Relaxed crystal structures

Ti7Ge (Fm-3m), relaxed in r2SCAN:
{"group": "Fm-3m", "cell": {"a": 8.099}, "sites": [["Ti", "4a", 0, 0, 0], ["Ti", "24d", 0, 0.25, 0.25], ["Ge", "4b", 0.5, 0.5, 0.5]]}

Ti7Ge (P-6m2), relaxed in r2SCAN:
{"group": "P-6m2", "cell": {"a": 5.787, "c": 4.593}, "sites": [["Ge", "1a", 0, 0, 0], ["Ti", "3j", 0.4981, 0.5019, 0], ["Ti", "3k", 0.8376, 0.1624, 0.5], ["Ti", "1d", "1/3", "2/3", 0.5]]}

Ti7Ge (P-6m2), relaxed in r2SCAN:
{"group": "P-6m2", "cell": {"a": 4.565, "c": 22.11}, "sites": [["Ge", "1c", "1/3", "2/3", 0], ["Ti", "1e", "2/3", "1/3", 0], ["Ge", "2i", "2/3", "1/3", 0.1211], ["Ti", "2h", "1/3", "2/3", 0.1206], ["Ti", "2i", "2/3", "1/3", 0.2417], ["Ti", "2h", "1/3", "2/3", 0.2511], ["Ti", "2i", "2/3", "1/3", 0.371], ["Ti", "2h", "1/3", "2/3", 0.3738], ["Ti", "1d", "1/3", "2/3", 0.5], ["Ti", "1f", "2/3", "1/3", 0.5], ["Ti", "2g", 0, 0, 0.0601], ["Ti", "2g", 0, 0, 0.1798], ["Ti", "2g", 0, 0, 0.3075], ["Ti", "2g", 0, 0, 0.4362]]}

Ti7Ge (P-6m2), relaxed in r2SCAN:
{"group": "P-6m2", "cell": {"a": 9.163, "c": 5.551}, "sites": [["Ti", "1a", 0, 0, 0], ["Ge", "3j", 0.5023, 0.4977, 0], ["Ti", "1e", "2/3", "1/3", 0], ["Ti", "3j", 0.1712, 0.8288, 0], ["Ti", "1b", 0, 0, 0.5], ["Ti", "3k", 0.4985, 0.5015, 0.5], ["Ti", "1f", "2/3", "1/3", 0.5], ["Ti", "3k", 0.1621, 0.8379, 0.5], ["Ti", "2h", "1/3", "2/3", 0.2572], ["Ti", "6n", 0.831, 0.169, 0.2491]]}

Ti7Ge (C2/m), relaxed in r2SCAN:
{"group": "C2/m", "cell": {"a": 9.152, "b": 3.921, "c": 8.594, "beta": 118.94}, "sites": [["Ti", "2a", 0, 0, 0], ["Ti", "4i", 0.2318, 0, 0.3824], ["Ti", "4i", 0.2608, 0, 0.8502], ["Ti", "4i", 0.4779, 0, 0.2517], ["Ge", "2c", 0, 0, 0.5]]}

Ti7Ge (C2/m), no spin, relaxed in r2SCAN:
{"group": "C2/m", "cell": {"a": 9.09, "b": 3.95, "c": 8.502, "beta": 118.74}, "sites": [["Ti", "2a", 0, 0, 0], ["Ti", "4i", 0.2336, 0, 0.3833], ["Ti", "4i", 0.2634, 0, 0.845], ["Ti", "4i", 0.4757, 0, 0.2458], ["Ge", "2c", 0, 0, 0.5]]}

Ti7Ge (P-6m2), relaxed in r2SCAN:
{"group": "P-6m2", "cell": {"a": 4.558, "c": 66.334}, "sites": [["Ge", "1c", "1/3", "2/3", 0], ["Ti", "1e", "2/3", "1/3", 0], ["Ge", "2i", "2/3", "1/3", 0.0402], ["Ti", "2h", "1/3", "2/3", 0.0401], ["Ge", "2h", "1/3", "2/3", 0.0803], ["Ti", "2i", "2/3", "1/3", 0.0803], ["Ge", "2i", "2/3", "1/3", 0.1205], ["Ti", "2h", "1/3", "2/3", 0.1205], ["Ge", "2h", "1/3", "2/3", 0.1609], ["Ti", "2i", "2/3", "1/3", 0.1606], ["Ti", "2h", "1/3", "2/3", 0.2011], ["Ti", "2i", "2/3", "1/3", 0.2042], ["Ti", "2h", "1/3", "2/3", 0.2442], ["Ti", "2i", "2/3", "1/3", 0.2451], ["Ti", "2h", "1/3", "2/3", 0.2871], ["Ti", "2i", "2/3", "1/3", 0.2873], ["Ti", "2h", "1/3", "2/3", 0.3298], ["Ti", "2i", "2/3", "1/3", 0.3298], ["Ti", "2h", "1/3", "2/3", 0.3723], ["Ti", "2i", "2/3", "1/3", 0.3724], ["Ti", "2h", "1/3", "2/3", 0.4149], ["Ti", "2i", "2/3", "1/3", 0.4149], ["Ti", "2h", "1/3", "2/3", 0.4574], ["Ti", "2i", "2/3", "1/3", 0.4574], ["Ti", "1d", "1/3", "2/3", 0.5], ["Ti", "1f", "2/3", "1/3", 0.5], ["Ti", "2g", 0, 0, 0.02], ["Ti", "2g", 0, 0, 0.0603], ["Ti", "2g", 0, 0, 0.1002], ["Ti", "2g", 0, 0, 0.1404], ["Ti", "2g", 0, 0, 0.1803], ["Ti", "2g", 0, 0, 0.223], ["Ti", "2g", 0, 0, 0.2659], ["Ti", "2g", 0, 0, 0.3085], ["Ti", "2g", 0, 0, 0.3511], ["Ti", "2g", 0, 0, 0.3936], ["Ti", "2g", 0, 0, 0.4362], ["Ti", "2g", 0, 0, 0.4787]]}

Ti7Ge (Pmmn), relaxed in r2SCAN:
{"group": "Pmmn", "origin": 2, "cell": {"a": 4.56, "b": 5.529, "c": 31.648}, "sites": [["Ti", "2a", 0.25, 0.25, 0.021], ["Ti", "2a", 0.25, 0.25, 0.1056], ["Ti", "2a", 0.25, 0.25, 0.2734], ["Ti", "2a", 0.25, 0.25, 0.3582], ["Ti", "2a", 0.25, 0.25, 0.6013], ["Ti", "2a", 0.25, 0.25, 0.7652], ["Ti", "2a", 0.25, 0.25, 0.8518], ["Ti", "2b", 0.25, 0.75, 0.0212], ["Ti", "2b", 0.25, 0.75, 0.106], ["Ti", "2b", 0.25, 0.75, 0.2747], ["Ti", "2b", 0.25, 0.75, 0.52], ["Ti", "2b", 0.25, 0.75, 0.7669], ["Ti", "2b", 0.25, 0.75, 0.8522], ["Ti", "4e", 0.25, 0.0001, 0.9364], ["Ti", "4e", 0.25, 0.0007, 0.4392], ["Ti", "4e", 0.25, 0.5005, 0.1906], ["Ti", "4e", 0.25, 0.5029, 0.6811], ["Ge", "2a", 0.25, 0.25, 0.5197], ["Ge", "2b", 0.25, 0.75, 0.3584], ["Ge", "2b", 0.25, 0.75, 0.601]]}

Ti7Ge (Ama2), relaxed in r2SCAN:
{"group": "Ama2", "cell": {"a": 5.423, "b": 7.517, "c": 53.182}, "sites": [["Ge", "4b", 0.25, 0.3927, 0], ["Ti", "4b", 0.25, 0.755, -0.0007], ["Ti", "4a", 0, 0, 0.5408], ["Ge", "4b", 0.25, 0.8081, 0.0469], ["Ti", "4b", 0.25, 0.1253, 0.0299], ["Ti", "4a", 0, 0, 0.4594], ["Ge", "4b", 0.25, 0.8065, 0.951], ["Ti", "4b", 0.25, 0.1296, 0.9686], ["Ti", "4a", 0, 0, 0.082], ["Ge", "4b", 0.25, 0.3077, 0.0748], ["Ti", "4b", 0.25, 0.6391, 0.091], ["Ti", "4a", 0, 0, 0.9157], ["Ti", "4b", 0.25, 0.3233, 0.9208], ["Ti", "4b", 0.25, 0.6681, 0.9054], ["Ti", "4a", 0, 0, 0.634], ["Ti", "4b", 0.25, 0.8384, 0.1361], ["Ti", "4b", 0.25, 0.1904, 0.1212], ["Ti", "4a", 0, 0, 0.366], ["Ti", "4b", 0.25, 0.8237, 0.8586], ["Ti", "4b", 0.25, 0.1738, 0.8752], ["Ti", "4a", 0, 0, 0.1772], ["Ti", "4b", 0.25, 0.3173, 0.1704], ["Ti", "4b", 0.25, 0.6764, 0.1853], ["Ti", "4a", 0, 0, 0.8195], ["Ti", "4b", 0.25, 0.3222, 0.8276], ["Ti", "4b", 0.25, 0.6762, 0.811], ["Ti", "4a", 0, 0, 0.7248], ["Ti", "4b", 0.25, 0.823, 0.233], ["Ti", "4b", 0.25, 0.1744, 0.2167], ["Ti", "4a", 0, 0, 0.272], ["Ti", "4b", 0.25, 0.8238, 0.7638], ["Ti", "4b", 0.25, 0.176, 0.7804]]}

Ti (Ibam), no spin, relaxed in r2SCAN:
{"group": "Ibam", "cell": {"a": 7.466, "b": 4.994, "c": 5.566}, "sites": [["Ti", "4a", 0, 0, 0.25], ["Ti", "8j", 0.3229, 0.0871, 0]]}

Ti7Ge (Pma2), relaxed in r2SCAN:
{"group": "Pma2", "cell": {"a": 5.392, "b": 7.503, "c": 33.517}, "sites": [["Ge", "2c", 0.25, 0.3914, 0], ["Ti", "2c", 0.25, 0.7537, -0.0013], ["Ti", "2b", 0, 0.5, 0.0648], ["Ge", "2c", 0.25, 0.8055, 0.0745], ["Ti", "2c", 0.25, 0.1267, 0.0485], ["Ti", "2a", 0, 0, 0.1282], ["Ge", "2c", 0.25, 0.3046, 0.1192], ["Ti", "2c", 0.25, 0.6279, 0.1438], ["Ge", "2c", 0.25, 0.8946, 0.1924], ["Ti", "2c", 0.25, 0.2644, 0.1972], ["Ti", "2a", 0, 0, 0.2578], ["Ti", "2c", 0.25, 0.3139, 0.2777], ["Ti", "2c", 0.25, 0.6356, 0.2422], ["Ti", "2b", 0, 0.5, 0.3368], ["Ti", "2c", 0.25, 0.8207, 0.3202], ["Ti", "2c", 0.25, 0.1712, 0.3496], ["Ti", "2a", 0, 0, 0.4116], ["Ti", "2c", 0.25, 0.3241, 0.4248], ["Ti", "2c", 0.25, 0.6785, 0.3977], ["Ti", "2b", 0, 0.5, 0.4867], ["Ti", "2c", 0.25, 0.8233, 0.4732], ["Ti", "2c", 0.25, 0.1761, 0.5002], ["Ti", "2a", 0, 0, 0.562], ["Ti", "2c", 0.25, 0.3236, 0.5756], ["Ti", "2c", 0.25, 0.676, 0.5485], ["Ti", "2b", 0, 0.5, 0.6373], ["Ti", "2c", 0.25, 0.8238, 0.6238], ["Ti", "2c", 0.25, 0.1759, 0.6509], ["Ti", "2a", 0, 0, 0.7129], ["Ti", "2c", 0.25, 0.3223, 0.726], ["Ti", "2c", 0.25, 0.676, 0.6992], ["Ti", "2b", 0, 0.5, 0.7869], ["Ti", "2c", 0.25, 0.8244, 0.7749], ["Ti", "2c", 0.25, 0.1742, 0.8021], ["Ti", "2a", 0, 0, 0.8661], ["Ti", "2c", 0.25, 0.3245, 0.8746], ["Ti", "2c", 0.25, 0.6695, 0.8493], ["Ti", "2b", 0, 0.5, 0.9355], ["Ge", "2c", 0.25, 0.8059, 0.922], ["Ti", "2c", 0.25, 0.1289, 0.9504]]}

Ti7Ge (P222), relaxed in r2SCAN:
{"group": "P222", "cell": {"a": 7.196, "b": 10.488, "c": 5.372}, "sites": [["Ti", "1a", 0, 0, 0], ["Ge", "1d", 0, 0, 0.5], ["Ti", "1c", 0, 0.5, 0], ["Ti", "1g", 0, 0.5, 0.5], ["Ge", "2o", 0.5, 0.2481, 0], ["Ti", "2p", 0.5, 0.249, 0.5], ["Ti", "4u", 0.3225, 0.0552, 0.2532], ["Ti", "4u", 0.3265, 0.5546, 0.2536], ["Ti", "4u", 0.8253, 0.1979, 0.2542], ["Ti", "4u", 0.8184, 0.6939, 0.2464]]}

Ti7Ge (Cm), relaxed in r2SCAN:
{"group": "Cm", "cell": {"a": 13.565, "b": 4.558, "c": 38.662, "beta": 90.47}, "sites": [["Ti", "2a", 0, 0, 0], ["Ge", "2a", 0.3591, 0, 0.0058], ["Ge", "2a", 0.6372, 0, 0.9921], ["Ti", "2a", 0.1642, 0, 0.0398], ["Ti", "2a", 0.5251, 0, 0.0464], ["Ti", "2a", 0.8043, 0, 0.033], ["Ti", "2a", 0.3288, 0, 0.08], ["Ge", "2a", 0.689, 0, 0.0865], ["Ge", "2a", 0.9686, 0, 0.0729], ["Ti", "2a", 0.4928, 0, 0.12], ["Ti", "2a", 0.8537, 0, 0.1266], ["Ti", "2a", 0.1329, 0, 0.1133], ["Ti", "2a", 0.6576, 0, 0.16], ["Ge", "2a", 0.0176, 0, 0.1669], ["Ge", "2a", 0.2974, 0, 0.1533], ["Ti", "2a", 0.8209, 0, 0.2004], ["Ti", "2a", 0.1818, 0, 0.2066], ["Ti", "2a", 0.4617, 0, 0.1937], ["Ti", "2a", -0.0133, 0, 0.2405], ["Ge", "2a", 0.348, 0, 0.2471], ["Ge", "2a", 0.6259, 0, 0.2342], ["Ti", "2a", 0.1524, 0, 0.2799], ["Ti", "2a", 0.5123, 0, 0.2884], ["Ti", "2a", 0.791, 0, 0.2741], ["Ti", "2a", 0.3188, 0, 0.321], ["Ti", "2a", 0.6859, 0, 0.3309], ["Ge", "2a", 0.9566, 0, 0.3147], ["Ti", "2a", 0.4854, 0, 0.363], ["Ti", "2a", 0.8485, 0, 0.3719], ["Ti", "2a", 0.1175, 0, 0.3556], ["Ti", "2a", 0.6508, 0, 0.4059], ["Ti", "2a", 0.0133, 0, 0.4151], ["Ti", "2a", 0.2895, 0, 0.3978], ["Ti", "2a", 0.8182, 0, 0.4486], ["Ti", "2a", 0.1805, 0, 0.456], ["Ti", "2a", 0.4568, 0, 0.4413], ["Ti", "2a", -0.0134, 0, 0.4913], ["Ti", "2a", 0.3477, 0, 0.4985], ["Ti", "2a", 0.6244, 0, 0.4841], ["Ti", "2a", 0.1544, 0, 0.5337], ["Ti", "2a", 0.5157, 0, 0.5409], ["Ti", "2a", 0.7928, 0, 0.5266], ["Ti", "2a", 0.3223, 0, 0.5762], ["Ti", "2a", 0.6836, 0, 0.5834], ["Ti", "2a", 0.9608, 0, 0.5692], ["Ti", "2a", 0.4901, 0, 0.6187], ["Ti", "2a", 0.8513, 0, 0.6258], ["Ti", "2a", 0.1288, 0, 0.6116], ["Ti", "2a", 0.6579, 0, 0.6612], ["Ti", "2a", 0.0192, 0, 0.6683], ["Ti", "2a", 0.2966, 0, 0.6541], ["Ti", "2a", 0.8257, 0, 0.7037], ["Ti", "2a", 0.187, 0, 0.7107], ["Ti", "2a", 0.4644, 0, 0.6966], ["Ti", "2a", -0.0065, 0, 0.7462], ["Ti", "2a", 0.3549, 0, 0.7532], ["Ti", "2a", 0.6324, 0, 0.739], ["Ti", "2a", 0.1614, 0, 0.7887], ["Ti", "2a", 0.523, 0, 0.7956], ["Ti", "2a", 0.8003, 0, 0.7815], ["Ti", "2a", 0.3291, 0, 0.831], ["Ti", "2a", 0.6907, 0, 0.8384], ["Ti", "2a", 0.9686, 0, 0.8239], ["Ti", "2a", 0.4976, 0, 0.8736], ["Ti", "2a", 0.8575, 0, 0.8802], ["Ti", "2a", 0.1369, 0, 0.8663], ["Ti", "2a", 0.6644, 0, 0.9171], ["Ti", "2a", 0.0209, 0, 0.9214], ["Ti", "2a", 0.3035, 0, 0.9083], ["Ti", "2a", 0.8317, 0, 0.9592], ["Ti", "2a", 0.1942, 0, 0.9654], ["Ti", "2a", 0.475, 0, 0.951]]}

Ti7Ge (C2/m), relaxed in r2SCAN:
{"group": "C2/m", "cell": {"a": 8.852, "b": 5.406, "c": 35.148, "beta": 104.44}, "sites": [["Ge", "4g", 0, 0.2497, 0], ["Ge", "8j", 0.1254, 0.2532, 0.1255], ["Ti", "8j", 0.1328, 0.252, 0.2524], ["Ti", "8j", 0.0687, 0.2517, 0.376], ["Ti", "4h", 0, 0.2479, 0.5], ["Ti", "4i", 0.7733, 0, 0.0235], ["Ti", "4i", 0.4606, 0, 0.0625], ["Ti", "4i", 0.4002, 0, 0.1506], ["Ti", "4i", 1.056, 0, 0.183], ["Ti", "4i", 0.9094, 0, 0.2789], ["Ti", "4i", 0.4883, 0, 0.3037], ["Ti", "4i", 0.3448, 0, 0.4048], ["Ti", "4i", 0.9238, 0, 0.4269], ["Ti", "4i", 0.7759, 0, 0.5294], ["Ti", "4i", 0.3554, 0, 0.5511], ["Ti", "4i", 0.2077, 0, 0.6539], ["Ti", "4i", 0.7912, 0, 0.6753], ["Ti", "4i", 0.6411, 0, 0.7748], ["Ti", "4i", 0.2433, 0, 0.8063], ["Ti", "4i", 0.1497, 0, 0.8983], ["Ti", "4i", 0.8401, 0, 0.9367]]}

Ti7Ge (Pnma), relaxed in r2SCAN:
{"group": "Pnma", "cell": {"a": 9.522, "b": 8.101, "c": 7.03}, "sites": [["Ti", "4c", 0.0209, 0.25, 0.0365], ["Ti", "4c", 0.2308, 0.25, 0.766], ["Ti", "4c", 0.314, 0.25, 0.1487], ["Ti", "8d", 0.0169, 0.5519, 0.2994], ["Ti", "8d", 0.2041, 0.5312, 0.9653], ["Ge", "4c", 0.0853, 0.25, 0.4246]]}
